Relaxed structures from a DFT study of an adlayer of CH on N/Ti-terminated TiN(100)

They can include metastable forms and reference structures, such as a clean host or a free molecule. Learned potentials proposed many of the starting structures, and made any amorphous part.

A slab (CHN48Ti48), relaxed in rev-vdW-DF2 with the first 48 atoms held:
98
Lattice="10.7848 0 0 -4.148 9.9552 0 0 0 22.5" pbc="T T F"
N 0.01 0 6
Ti 2.084 0.415 6
N 4.158 0.83 6
Ti 6.232 1.244 6
N 8.306 1.659 6
Ti -0.405 2.074 6
N 1.669 2.489 6
Ti 3.743 2.904 6
N 5.817 3.318 6
Ti 7.891 3.733 6
N -0.82 4.148 6
Ti 1.254 4.563 6
N 3.328 4.978 6
Ti 5.402 5.392 6
N 7.476 5.807 6
Ti -1.234 6.222 6
N 0.84 6.637 6
Ti 2.914 7.052 6
N 4.988 7.466 6
Ti 7.062 7.881 6
N -1.649 8.296 6
Ti 0.425 8.711 6
N 2.499 9.126 6
Ti 4.573 9.54 6
Ti 0.01 0 8.115
N 2.084 0.415 8.115
Ti 4.158 0.83 8.115
N 6.232 1.244 8.115
Ti 8.306 1.659 8.115
N -0.405 2.074 8.115
Ti 1.669 2.489 8.115
N 3.743 2.904 8.115
Ti 5.817 3.318 8.115
N 7.891 3.733 8.115
Ti -0.82 4.148 8.115
N 1.254 4.563 8.115
Ti 3.328 4.978 8.115
N 5.402 5.392 8.115
Ti 7.476 5.807 8.115
N -1.234 6.222 8.115
Ti 0.84 6.637 8.115
N 2.914 7.052 8.115
Ti 4.988 7.466 8.115
N 7.062 7.881 8.115
Ti -1.649 8.296 8.115
N 0.425 8.711 8.115
Ti 2.499 9.126 8.115
N 4.573 9.54 8.115
N 0.006 -0.001 10.237
Ti 2.083 0.414 10.231
N 4.157 0.826 10.244
Ti 6.225 1.262 10.228
N 8.3 1.661 10.241
Ti -0.413 2.067 10.221
N 1.666 2.487 10.243
Ti 7.886 3.73 10.203
N -0.819 4.149 10.241
Ti 1.273 4.563 10.228
Ti 5.395 5.381 10.21
N 7.481 5.812 10.237
Ti -1.224 6.227 10.212
N 0.844 6.632 10.241
Ti 2.913 7.046 10.203
N 4.99 7.472 10.237
Ti 7.069 7.892 10.207
N -1.648 8.292 10.237
Ti 0.421 8.701 10.221
N 2.5 9.127 10.241
Ti 4.574 9.552 10.212
Ti 3.757 2.925 10.262
N 5.818 3.319 10.274
N 3.329 4.978 10.274
Ti 4.173 0.72 12.227
Ti 8.307 1.657 12.237
Ti 1.562 2.46 12.227
Ti -0.831 4.162 12.23
Ti 7.485 5.825 12.221
Ti 0.837 6.637 12.237
Ti 5.001 7.481 12.221
Ti -1.658 8.283 12.233
Ti 2.515 9.121 12.23
Ti 6.638 9.942 12.233
N 3.704 2.845 12.314
Ti 5.862 3.352 12.34
Ti 3.343 5.031 12.34
N 5.438 5.446 12.315
N 2.083 0.414 12.398
N 6.222 1.237 12.386
N -0.427 2.074 12.398
N 7.882 3.741 12.392
N 1.251 4.551 12.386
N -1.231 6.219 12.384
N 2.924 7.046 12.393
N 7.065 7.887 12.379
N 0.434 8.69 12.398
N 4.569 9.542 12.384
C 4.055 3.369 13.573
H 3.693 2.828 14.468

A slab (CHN48Ti48), relaxed in rev-vdW-DF2 with the first 48 atoms held:
98
Lattice="10.7848 0 0 -4.148 9.9552 0 0 0 22.5" pbc="T T F"
N 0.01 0 6
Ti 2.084 0.415 6
N 4.158 0.83 6
Ti 6.232 1.244 6
N 8.306 1.659 6
Ti -0.405 2.074 6
N 1.669 2.489 6
Ti 3.743 2.904 6
N 5.817 3.318 6
Ti 7.891 3.733 6
N -0.82 4.148 6
Ti 1.254 4.563 6
N 3.328 4.978 6
Ti 5.402 5.392 6
N 7.476 5.807 6
Ti -1.234 6.222 6
N 0.84 6.637 6
Ti 2.914 7.052 6
N 4.988 7.466 6
Ti 7.062 7.881 6
N -1.649 8.296 6
Ti 0.425 8.711 6
N 2.499 9.126 6
Ti 4.573 9.54 6
Ti 0.01 0 8.115
N 2.084 0.415 8.115
Ti 4.158 0.83 8.115
N 6.232 1.244 8.115
Ti 8.306 1.659 8.115
N -0.405 2.074 8.115
Ti 1.669 2.489 8.115
N 3.743 2.904 8.115
Ti 5.817 3.318 8.115
N 7.891 3.733 8.115
Ti -0.82 4.148 8.115
N 1.254 4.563 8.115
Ti 3.328 4.978 8.115
N 5.402 5.392 8.115
Ti 7.476 5.807 8.115
N -1.234 6.222 8.115
Ti 0.84 6.637 8.115
N 2.914 7.052 8.115
Ti 4.988 7.466 8.115
N 7.062 7.881 8.115
Ti -1.649 8.296 8.115
N 0.425 8.711 8.115
Ti 2.499 9.126 8.115
N 4.573 9.54 8.115
N 0.009 0 10.244
Ti 2.084 0.415 10.213
N 4.156 0.832 10.237
Ti 6.232 1.248 10.216
N 8.309 1.655 10.239
Ti -0.402 2.072 10.22
N 1.669 2.489 10.244
Ti 3.742 2.917 10.229
N 5.82 3.318 10.242
Ti 7.89 3.734 10.23
N -0.815 4.146 10.24
Ti 1.257 4.564 10.204
N 7.477 5.804 10.242
Ti -1.238 6.22 10.216
N 0.839 6.64 10.236
Ti 2.925 7.044 10.211
Ti 7.048 7.877 10.229
N -1.652 8.296 10.237
Ti 0.419 8.715 10.209
N 2.496 9.124 10.236
Ti 4.572 9.537 10.204
N 3.326 4.979 10.274
Ti 5.386 5.403 10.263
N 4.985 7.467 10.274
Ti 4.145 0.819 12.23
Ti 8.323 1.655 12.232
Ti 1.673 2.482 12.237
Ti 5.841 3.215 12.227
Ti -0.809 4.133 12.232
Ti 7.58 5.824 12.227
Ti 0.821 6.649 12.222
Ti -1.645 8.312 12.23
Ti 2.48 9.138 12.222
Ti -4.131 9.954 12.238
Ti 3.276 4.984 12.342
N 5.456 5.356 12.318
N 2.862 7.086 12.311
Ti 4.96 7.512 12.342
N 2.083 0.415 12.387
N 6.235 1.23 12.396
N -0.401 2.071 12.386
N 3.751 2.902 12.388
N 7.894 3.731 12.395
N 1.262 4.565 12.392
N -1.22 6.225 12.396
N 7.066 7.874 12.389
N 0.418 8.715 12.375
N 4.574 9.532 12.392
C 4.925 5.71 13.576
H 5.461 5.35 14.475

A slab (C4H4N48Ti48), relaxed in rev-vdW-DF2 with the first 48 atoms held:
104
Lattice="10.7848 0 0 -4.148 9.9552 0 0 0 22.5" pbc="T T F"
N 0.01 0 6
Ti 2.084 0.415 6
N 4.158 0.83 6
Ti 6.232 1.244 6
N 8.306 1.659 6
Ti -0.405 2.074 6
N 1.669 2.489 6
Ti 3.743 2.904 6
N 5.817 3.318 6
Ti 7.891 3.733 6
N -0.82 4.148 6
Ti 1.254 4.563 6
N 3.328 4.978 6
Ti 5.402 5.392 6
N 7.476 5.807 6
Ti -1.234 6.222 6
N 0.84 6.637 6
Ti 2.914 7.052 6
N 4.988 7.466 6
Ti 7.062 7.881 6
N -1.649 8.296 6
Ti 0.425 8.711 6
N 2.499 9.126 6
Ti 4.573 9.54 6
Ti 0.01 0 8.115
N 2.084 0.415 8.115
Ti 4.158 0.83 8.115
N 6.232 1.244 8.115
Ti 8.306 1.659 8.115
N -0.405 2.074 8.115
Ti 1.669 2.489 8.115
N 3.743 2.904 8.115
Ti 5.817 3.318 8.115
N 7.891 3.733 8.115
Ti -0.82 4.148 8.115
N 1.254 4.563 8.115
Ti 3.328 4.978 8.115
N 5.402 5.392 8.115
Ti 7.476 5.807 8.115
N -1.234 6.222 8.115
Ti 0.84 6.637 8.115
N 2.914 7.052 8.115
Ti 4.988 7.466 8.115
N 7.062 7.881 8.115
Ti -1.649 8.296 8.115
N 0.425 8.711 8.115
Ti 2.499 9.126 8.115
N 4.573 9.54 8.115
Ti 2.069 0.388 10.245
N 4.167 0.833 10.233
Ti 6.242 1.268 10.202
N 1.676 2.492 10.229
Ti 3.749 2.911 10.202
Ti 1.237 4.577 10.2
N 3.32 4.986 10.219
Ti 5.392 5.379 10.177
Ti -1.245 6.221 10.24
Ti 2.887 7.052 10.174
N 4.975 7.466 10.219
Ti 7.08 7.889 10.183
Ti 0.411 8.7 10.202
N 2.497 9.13 10.233
Ti 4.578 9.558 10.186
N 8.316 1.658 10.276
Ti -0.411 2.073 10.261
N 5.823 3.323 10.253
Ti 7.904 3.731 10.269
N -0.811 4.145 10.289
N 7.46 5.802 10.257
N 0.828 6.64 10.273
N -1.646 8.295 10.283
N -4.133 9.946 10.283
Ti 4.272 0.861 12.205
Ti 1.787 2.583 12.188
Ti 3.325 4.994 12.201
Ti 4.919 7.475 12.19
Ti 2.497 9.123 12.216
N 2.145 0.464 12.317
Ti 8.289 1.55 12.329
N -0.299 2.043 12.317
Ti 5.765 3.339 12.298
N 7.911 3.693 12.284
N 1.275 4.559 12.349
N 5.311 5.428 12.295
Ti 7.278 5.844 12.298
N -1.342 6.189 12.314
Ti 0.892 6.665 12.348
N 6.998 7.816 12.327
N 0.45 8.756 12.329
N 6.273 1.248 12.406
N 3.773 2.917 12.409
Ti -0.735 4.165 12.428
N 2.887 7.059 12.382
Ti -1.581 8.301 12.395
N 4.581 9.51 12.393
Ti 6.634 9.809 12.36
C 7.504 4.175 13.532
C -0.879 2.297 13.579
C -0.758 6.377 13.586
C -2.397 9.928 13.585
H 7.893 3.678 14.431
H 2.086 0.526 14.482
H -0.319 1.955 14.467
H -1.358 6.153 14.479

A slab (C4H4N48Ti48), relaxed in rev-vdW-DF2 with the first 48 atoms held:
104
Lattice="10.7848 0 0 -4.148 9.9552 0 0 0 22.5" pbc="T T F"
N 0.01 0 6
Ti 2.084 0.415 6
N 4.158 0.83 6
Ti 6.232 1.244 6
N 8.306 1.659 6
Ti -0.405 2.074 6
N 1.669 2.489 6
Ti 3.743 2.904 6
N 5.817 3.318 6
Ti 7.891 3.733 6
N -0.82 4.148 6
Ti 1.254 4.563 6
N 3.328 4.978 6
Ti 5.402 5.392 6
N 7.476 5.807 6
Ti -1.234 6.222 6
N 0.84 6.637 6
Ti 2.914 7.052 6
N 4.988 7.466 6
Ti 7.062 7.881 6
N -1.649 8.296 6
Ti 0.425 8.711 6
N 2.499 9.126 6
Ti 4.573 9.54 6
Ti 0.01 0 8.115
N 2.084 0.415 8.115
Ti 4.158 0.83 8.115
N 6.232 1.244 8.115
Ti 8.306 1.659 8.115
N -0.405 2.074 8.115
Ti 1.669 2.489 8.115
N 3.743 2.904 8.115
Ti 5.817 3.318 8.115
N 7.891 3.733 8.115
Ti -0.82 4.148 8.115
N 1.254 4.563 8.115
Ti 3.328 4.978 8.115
N 5.402 5.392 8.115
Ti 7.476 5.807 8.115
N -1.234 6.222 8.115
Ti 0.84 6.637 8.115
N 2.914 7.052 8.115
Ti 4.988 7.466 8.115
N 7.062 7.881 8.115
Ti -1.649 8.296 8.115
N 0.425 8.711 8.115
Ti 2.499 9.126 8.115
N 4.573 9.54 8.115
Ti 2.083 0.422 10.176
N 5.82 3.321 10.23
Ti 7.9 3.717 10.21
N 3.327 4.977 10.234
Ti 5.4 5.392 10.217
N 7.481 5.817 10.219
Ti -1.223 6.217 10.177
Ti 2.896 7.052 10.201
N 4.981 7.474 10.222
Ti 7.048 7.888 10.166
N -1.652 8.293 10.219
Ti 0.435 8.716 10.184
Ti 4.561 9.552 10.194
N 0.005 0.001 10.264
N 4.162 0.828 10.285
Ti 6.232 1.243 10.258
N 8.309 1.661 10.277
Ti -0.401 2.077 10.25
N 1.674 2.478 10.288
Ti 3.726 2.874 10.284
N -0.821 4.155 10.28
Ti 1.248 4.545 10.282
N 0.838 6.631 10.261
N 2.496 9.13 10.277
Ti 5.906 3.476 12.194
Ti 3.411 5.111 12.202
Ti 7.448 5.854 12.201
Ti 4.993 7.475 12.207
Ti -1.665 8.282 12.183
N 2.089 0.332 12.258
N 6.214 1.376 12.326
N -0.408 2.18 12.335
Ti -0.915 4.303 12.329
N 1.34 4.528 12.322
N -1.293 6.277 12.302
Ti 0.806 6.675 12.324
Ti 2.51 9.064 12.346
N 4.577 9.492 12.27
Ti 6.643 9.881 12.335
Ti 4.144 0.737 12.4
Ti 8.339 1.564 12.359
Ti 1.691 2.309 12.405
N 3.785 2.975 12.359
N 7.914 3.775 12.415
N 5.416 5.44 12.42
N 2.905 7.074 12.411
N 7.05 7.892 12.37
N 0.395 8.674 12.352
C 6.389 0.77 13.581
C -0.338 1.535 13.591
C 3.457 2.388 13.605
C 0.754 4.828 13.564
H 6.174 1.357 14.486
H -0.399 2.149 14.501
H 3.815 2.881 14.527
H 1.307 4.566 14.482

A slab (C4H4N48Ti48), relaxed in rev-vdW-DF2 with the first 48 atoms held:
104
Lattice="10.7848 0 0 -4.148 9.9552 0 0 0 22.5" pbc="T T F"
N 0.01 0 6
Ti 2.084 0.415 6
N 4.158 0.83 6
Ti 6.232 1.244 6
N 8.306 1.659 6
Ti -0.405 2.074 6
N 1.669 2.489 6
Ti 3.743 2.904 6
N 5.817 3.318 6
Ti 7.891 3.733 6
N -0.82 4.148 6
Ti 1.254 4.563 6
N 3.328 4.978 6
Ti 5.402 5.392 6
N 7.476 5.807 6
Ti -1.234 6.222 6
N 0.84 6.637 6
Ti 2.914 7.052 6
N 4.988 7.466 6
Ti 7.062 7.881 6
N -1.649 8.296 6
Ti 0.425 8.711 6
N 2.499 9.126 6
Ti 4.573 9.54 6
Ti 0.01 0 8.115
N 2.084 0.415 8.115
Ti 4.158 0.83 8.115
N 6.232 1.244 8.115
Ti 8.306 1.659 8.115
N -0.405 2.074 8.115
Ti 1.669 2.489 8.115
N 3.743 2.904 8.115
Ti 5.817 3.318 8.115
N 7.891 3.733 8.115
Ti -0.82 4.148 8.115
N 1.254 4.563 8.115
Ti 3.328 4.978 8.115
N 5.402 5.392 8.115
Ti 7.476 5.807 8.115
N -1.234 6.222 8.115
Ti 0.84 6.637 8.115
N 2.914 7.052 8.115
Ti 4.988 7.466 8.115
N 7.062 7.881 8.115
Ti -1.649 8.296 8.115
N 0.425 8.711 8.115
Ti 2.499 9.126 8.115
N 4.573 9.54 8.115
Ti 2.085 0.412 10.192
N 4.169 0.836 10.223
Ti 6.246 1.262 10.188
Ti 3.74 2.916 10.187
N 5.817 3.321 10.24
Ti 7.916 3.737 10.23
Ti 5.395 5.384 10.19
Ti 2.909 7.037 10.189
N 4.986 7.464 10.229
Ti 7.076 7.889 10.196
Ti 0.421 8.707 10.187
N 2.503 9.127 10.221
Ti 4.583 9.545 10.197
N -4.129 9.954 10.249
N 8.314 1.654 10.261
Ti -0.407 2.098 10.254
N 1.676 2.491 10.272
N -0.826 4.142 10.294
Ti 1.23 4.566 10.278
N 3.318 4.977 10.256
N 7.465 5.809 10.264
Ti -1.231 6.218 10.259
N 0.837 6.644 10.271
N -1.647 8.298 10.261
Ti 4.206 0.823 12.2
Ti 5.771 3.325 12.246
Ti 4.946 7.476 12.213
Ti 2.512 9.131 12.204
Ti 6.656 9.873 12.242
Ti 8.269 1.511 12.309
N -0.305 2.054 12.329
Ti 1.84 2.439 12.319
N 3.819 2.881 12.329
N 7.873 3.656 12.278
N 1.186 4.627 12.312
Ti 3.352 4.97 12.299
N 5.335 5.412 12.341
Ti 7.322 5.867 12.31
N -1.305 6.197 12.29
Ti 0.879 6.803 12.327
Ti -1.611 8.349 12.304
N 0.464 8.783 12.316
N 2.11 0.414 12.398
N 6.259 1.242 12.384
N 2.891 7.06 12.393
N 7.051 7.874 12.402
N 4.579 9.5 12.369
Ti -0.898 4.091 12.485
C 7.77 4.267 13.541
C -0.8 6.566 13.546
C 9.824 2.146 13.577
C 1.613 4.129 13.552
H 7.711 3.616 14.425
H -1.362 6.257 14.44
H -0.364 1.97 14.487
H 1.268 4.637 14.466

A slab (C4H4N48Ti48), relaxed in rev-vdW-DF2 with the first 48 atoms held:
104
Lattice="10.7848 0 0 -4.148 9.9552 0 0 0 22.5" pbc="T T F"
N 0.01 0 6
Ti 2.084 0.415 6
N 4.158 0.83 6
Ti 6.232 1.244 6
N 8.306 1.659 6
Ti -0.405 2.074 6
N 1.669 2.489 6
Ti 3.743 2.904 6
N 5.817 3.318 6
Ti 7.891 3.733 6
N -0.82 4.148 6
Ti 1.254 4.563 6
N 3.328 4.978 6
Ti 5.402 5.392 6
N 7.476 5.807 6
Ti -1.234 6.222 6
N 0.84 6.637 6
Ti 2.914 7.052 6
N 4.988 7.466 6
Ti 7.062 7.881 6
N -1.649 8.296 6
Ti 0.425 8.711 6
N 2.499 9.126 6
Ti 4.573 9.54 6
Ti 0.01 0 8.115
N 2.084 0.415 8.115
Ti 4.158 0.83 8.115
N 6.232 1.244 8.115
Ti 8.306 1.659 8.115
N -0.405 2.074 8.115
Ti 1.669 2.489 8.115
N 3.743 2.904 8.115
Ti 5.817 3.318 8.115
N 7.891 3.733 8.115
Ti -0.82 4.148 8.115
N 1.254 4.563 8.115
Ti 3.328 4.978 8.115
N 5.402 5.392 8.115
Ti 7.476 5.807 8.115
N -1.234 6.222 8.115
Ti 0.84 6.637 8.115
N 2.914 7.052 8.115
Ti 4.988 7.466 8.115
N 7.062 7.881 8.115
Ti -1.649 8.296 8.115
N 0.425 8.711 8.115
Ti 2.499 9.126 8.115
N 4.573 9.54 8.115
Ti 2.075 0.43 10.195
Ti -0.407 2.064 10.247
N 5.82 3.321 10.234
Ti 7.904 3.714 10.209
N 3.33 4.977 10.222
Ti 5.408 5.393 10.221
N 7.487 5.811 10.226
Ti -1.225 6.21 10.193
N 0.838 6.637 10.241
Ti 2.906 7.054 10.201
N 4.989 7.473 10.219
Ti 7.057 7.879 10.168
N -1.649 8.293 10.228
Ti 0.432 8.725 10.186
Ti 4.562 9.547 10.185
N 4.154 0.833 10.287
Ti 6.226 1.243 10.257
N 8.304 1.656 10.273
N 1.669 2.483 10.291
Ti 3.721 2.875 10.282
N -0.818 4.149 10.279
Ti 1.256 4.518 10.262
N 2.495 9.131 10.27
N -4.142 9.949 10.258
Ti 5.904 3.476 12.201
Ti 3.422 5.127 12.186
Ti 7.47 5.846 12.216
Ti 0.819 6.72 12.232
Ti 4.998 7.47 12.204
Ti -1.665 8.274 12.199
N 4.571 9.477 12.248
N 2.075 0.346 12.281
N 6.199 1.372 12.33
N -0.429 2.116 12.308
Ti -0.9 4.255 12.329
N 1.348 4.6 12.311
N 0.388 8.684 12.349
Ti 2.517 9.072 12.34
Ti 6.649 9.871 12.327
Ti 4.129 0.732 12.398
Ti 8.323 1.551 12.364
N 3.767 2.997 12.372
N 7.915 3.757 12.409
N 5.431 5.438 12.421
N -1.242 6.245 12.368
N 2.909 7.079 12.415
N 7.06 7.883 12.378
Ti 1.658 2.419 12.467
C 6.388 0.762 13.583
C -0.489 1.488 13.572
C 3.497 2.369 13.61
C 0.845 4.239 13.57
H 6.152 1.336 14.49
H -0.396 2.119 14.466
H 3.802 2.889 14.536
H 1.334 4.672 14.463

A slab (C6H6N48Ti48), relaxed in rev-vdW-DF2 with the first 48 atoms held:
108
Lattice="10.7848 0 0 -4.148 9.9552 0 0 0 22.5" pbc="T T F"
N 0.01 0 6
Ti 2.084 0.415 6
N 4.158 0.83 6
Ti 6.232 1.244 6
N 8.306 1.659 6
Ti -0.405 2.074 6
N 1.669 2.489 6
Ti 3.743 2.904 6
N 5.817 3.318 6
Ti 7.891 3.733 6
N -0.82 4.148 6
Ti 1.254 4.563 6
N 3.328 4.978 6
Ti 5.402 5.392 6
N 7.476 5.807 6
Ti -1.234 6.222 6
N 0.84 6.637 6
Ti 2.914 7.052 6
N 4.988 7.466 6
Ti 7.062 7.881 6
N -1.649 8.296 6
Ti 0.425 8.711 6
N 2.499 9.126 6
Ti 4.573 9.54 6
Ti 0.01 0 8.115
N 2.084 0.415 8.115
Ti 4.158 0.83 8.115
N 6.232 1.244 8.115
Ti 8.306 1.659 8.115
N -0.405 2.074 8.115
Ti 1.669 2.489 8.115
N 3.743 2.904 8.115
Ti 5.817 3.318 8.115
N 7.891 3.733 8.115
Ti -0.82 4.148 8.115
N 1.254 4.563 8.115
Ti 3.328 4.978 8.115
N 5.402 5.392 8.115
Ti 7.476 5.807 8.115
N -1.234 6.222 8.115
Ti 0.84 6.637 8.115
N 2.914 7.052 8.115
Ti 4.988 7.466 8.115
N 7.062 7.881 8.115
Ti -1.649 8.296 8.115
N 0.425 8.711 8.115
Ti 2.499 9.126 8.115
N 4.573 9.54 8.115
Ti 7.073 7.879 10.14
Ti 2.08 0.41 10.166
Ti -0.404 2.08 10.246
Ti 7.903 3.718 10.24
N 3.321 4.979 10.235
Ti 5.403 5.376 10.19
Ti -1.235 6.232 10.166
Ti 2.885 7.048 10.191
N 4.989 7.461 10.214
N -1.647 8.3 10.25
Ti 0.422 8.721 10.223
Ti 4.581 9.544 10.154
N 4.156 0.832 10.286
Ti 6.237 1.249 10.302
N 8.312 1.648 10.274
N 1.669 2.487 10.281
Ti 3.723 2.878 10.269
N 5.82 3.321 10.274
N -0.822 4.157 10.282
Ti 1.223 4.563 10.266
N 7.472 5.803 10.255
N 0.837 6.64 10.268
N 2.505 9.128 10.268
N -4.134 9.952 10.252
N 2.052 0.359 12.219
Ti 3.368 5.112 12.192
N -1.293 6.277 12.217
Ti 5.009 7.449 12.183
N 4.64 9.447 12.242
N 6.21 1.315 12.348
N -0.405 2.174 12.315
Ti 5.845 3.483 12.299
N 7.945 3.606 12.312
N 1.303 4.549 12.342
Ti 7.446 5.861 12.323
Ti -1.693 8.277 12.323
N 0.531 8.752 12.316
Ti 2.652 9.075 12.319
Ti -4.123 9.893 12.326
Ti 4.035 0.765 12.422
Ti 8.388 1.459 12.364
Ti 1.681 2.339 12.388
N 3.764 2.987 12.355
Ti -0.89 4.345 12.391
N 5.369 5.447 12.352
Ti 0.773 6.663 12.377
N 2.919 7.078 12.399
N 7.068 7.876 12.398
C 6.671 0.82 13.584
C -0.35 1.542 13.581
C 3.49 2.402 13.625
C 7.736 4.225 13.565
C 0.747 4.853 13.614
C -0.092 8.602 13.584
H 6.23 1.21 14.514
H -0.378 2.16 14.489
H 3.703 2.989 14.535
H 7.818 3.613 14.475
H 1.302 4.564 14.52
H 0.509 8.757 14.489

A slab (C6H6N48Ti48), relaxed in rev-vdW-DF2 with the first 48 atoms held:
108
Lattice="10.7848 0 0 -4.148 9.9552 0 0 0 22.5" pbc="T T F"
N 0.01 0 6
Ti 2.084 0.415 6
N 4.158 0.83 6
Ti 6.232 1.244 6
N 8.306 1.659 6
Ti -0.405 2.074 6
N 1.669 2.489 6
Ti 3.743 2.904 6
N 5.817 3.318 6
Ti 7.891 3.733 6
N -0.82 4.148 6
Ti 1.254 4.563 6
N 3.328 4.978 6
Ti 5.402 5.392 6
N 7.476 5.807 6
Ti -1.234 6.222 6
N 0.84 6.637 6
Ti 2.914 7.052 6
N 4.988 7.466 6
Ti 7.062 7.881 6
N -1.649 8.296 6
Ti 0.425 8.711 6
N 2.499 9.126 6
Ti 4.573 9.54 6
Ti 0.01 0 8.115
N 2.084 0.415 8.115
Ti 4.158 0.83 8.115
N 6.232 1.244 8.115
Ti 8.306 1.659 8.115
N -0.405 2.074 8.115
Ti 1.669 2.489 8.115
N 3.743 2.904 8.115
Ti 5.817 3.318 8.115
N 7.891 3.733 8.115
Ti -0.82 4.148 8.115
N 1.254 4.563 8.115
Ti 3.328 4.978 8.115
N 5.402 5.392 8.115
Ti 7.476 5.807 8.115
N -1.234 6.222 8.115
Ti 0.84 6.637 8.115
N 2.914 7.052 8.115
Ti 4.988 7.466 8.115
N 7.062 7.881 8.115
Ti -1.649 8.296 8.115
N 0.425 8.711 8.115
Ti 2.499 9.126 8.115
N 4.573 9.54 8.115
Ti 2.075 0.42 10.168
Ti 6.236 1.282 10.217
Ti -0.404 2.089 10.242
Ti 1.256 4.553 10.243
Ti -1.234 6.218 10.167
Ti 2.909 7.053 10.166
N 4.983 7.455 10.248
Ti 7.039 7.872 10.161
N -1.653 8.297 10.213
Ti 0.437 8.721 10.161
N 2.5 9.134 10.239
Ti 4.58 9.537 10.169
N 4.154 0.831 10.268
N 8.312 1.65 10.281
N 1.672 2.483 10.273
Ti 3.746 2.919 10.263
N 5.82 3.313 10.3
Ti 7.894 3.727 10.25
N -0.819 4.159 10.271
N 3.321 4.987 10.278
Ti 5.393 5.367 10.261
N 7.475 5.808 10.272
N 0.836 6.644 10.26
N -4.139 9.951 10.262
Ti -1.657 8.297 12.18
Ti 2.525 9.105 12.242
N 2.075 0.321 12.278
Ti 4.06 0.731 12.32
N 6.165 1.214 12.281
N -0.407 2.18 12.312
Ti 1.697 2.286 12.33
N 3.717 3.02 12.322
N 7.944 3.64 12.305
Ti -0.839 4.361 12.328
N 1.267 4.46 12.316
N 5.432 5.352 12.299
Ti 7.549 5.904 12.335
N -1.246 6.32 12.274
Ti 0.811 6.723 12.331
N 2.869 7.145 12.27
Ti 4.958 7.485 12.29
N 4.595 9.458 12.294
Ti 6.66 9.873 12.335
Ti 8.398 1.478 12.372
Ti 3.239 5.182 12.371
N 7.06 7.866 12.394
N 0.411 8.728 12.395
Ti 5.864 3.249 12.477
C 6.739 1.298 13.572
C -0.25 1.569 13.577
C 3.782 2.369 13.566
C 7.859 4.272 13.561
C 1.084 5.078 13.576
C 4.891 5.639 13.571
H 6.102 1.079 14.44
H -0.398 2.171 14.485
H 3.663 2.966 14.483
H 8.011 3.668 14.466
H 1.237 4.484 14.489
H 5.515 5.454 14.458

A slab (C6H6N48Ti48), relaxed in rev-vdW-DF2 with the first 48 atoms held:
108
Lattice="10.7848 0 0 -4.148 9.9552 0 0 0 22.5" pbc="T T F"
N 0.01 0 6
Ti 2.084 0.415 6
N 4.158 0.83 6
Ti 6.232 1.244 6
N 8.306 1.659 6
Ti -0.405 2.074 6
N 1.669 2.489 6
Ti 3.743 2.904 6
N 5.817 3.318 6
Ti 7.891 3.733 6
N -0.82 4.148 6
Ti 1.254 4.563 6
N 3.328 4.978 6
Ti 5.402 5.392 6
N 7.476 5.807 6
Ti -1.234 6.222 6
N 0.84 6.637 6
Ti 2.914 7.052 6
N 4.988 7.466 6
Ti 7.062 7.881 6
N -1.649 8.296 6
Ti 0.425 8.711 6
N 2.499 9.126 6
Ti 4.573 9.54 6
Ti 0.01 0 8.115
N 2.084 0.415 8.115
Ti 4.158 0.83 8.115
N 6.232 1.244 8.115
Ti 8.306 1.659 8.115
N -0.405 2.074 8.115
Ti 1.669 2.489 8.115
N 3.743 2.904 8.115
Ti 5.817 3.318 8.115
N 7.891 3.733 8.115
Ti -0.82 4.148 8.115
N 1.254 4.563 8.115
Ti 3.328 4.978 8.115
N 5.402 5.392 8.115
Ti 7.476 5.807 8.115
N -1.234 6.222 8.115
Ti 0.84 6.637 8.115
N 2.914 7.052 8.115
Ti 4.988 7.466 8.115
N 7.062 7.881 8.115
Ti -1.649 8.296 8.115
N 0.425 8.711 8.115
Ti 2.499 9.126 8.115
N 4.573 9.54 8.115
Ti 2.075 0.433 10.174
Ti -0.411 2.076 10.236
Ti 3.736 2.908 10.244
Ti 1.248 4.523 10.211
Ti 5.414 5.355 10.221
Ti -1.238 6.211 10.179
N 0.839 6.651 10.216
Ti 2.922 7.054 10.18
N 4.991 7.454 10.236
Ti 7.05 7.866 10.166
N -1.65 8.302 10.222
Ti 0.437 8.732 10.175
N 2.498 9.133 10.246
Ti 4.573 9.532 10.161
N 4.149 0.838 10.27
Ti 6.236 1.269 10.259
N 8.31 1.643 10.274
N 1.662 2.489 10.295
N 5.812 3.319 10.298
Ti 7.889 3.708 10.262
N -0.822 4.153 10.279
N 3.33 4.985 10.263
N 7.484 5.801 10.268
N -4.137 9.946 10.257
Ti 0.817 6.773 12.18
Ti 4.946 7.469 12.245
Ti -1.646 8.299 12.196
N 4.6 9.428 12.246
N 2.07 0.36 12.295
Ti 4.059 0.739 12.323
N 6.193 1.267 12.291
N -0.424 2.135 12.306
N 3.675 3.009 12.333
N 7.927 3.612 12.319
N 1.264 4.659 12.266
Ti 3.285 5.132 12.312
N 5.506 5.413 12.271
Ti 7.594 5.904 12.324
N -1.187 6.295 12.347
Ti 2.523 9.101 12.285
Ti 6.676 9.855 12.322
Ti 8.392 1.438 12.381
Ti -0.827 4.308 12.365
N 2.862 7.111 12.355
N 7.076 7.857 12.404
N 0.409 8.756 12.392
Ti 1.637 2.4 12.464
Ti 5.782 3.373 12.5
C 4.907 5.339 13.545
C 6.746 1.031 13.567
C -0.401 1.485 13.566
C 3.879 2.369 13.573
C 1.025 4.156 13.57
C 7.799 4.247 13.569
H 6.097 1.151 14.446
H 1.376 4.766 14.428
H 5.516 5.565 14.429
H -0.398 2.103 14.472
H 3.646 2.931 14.487
H 7.976 3.658 14.481
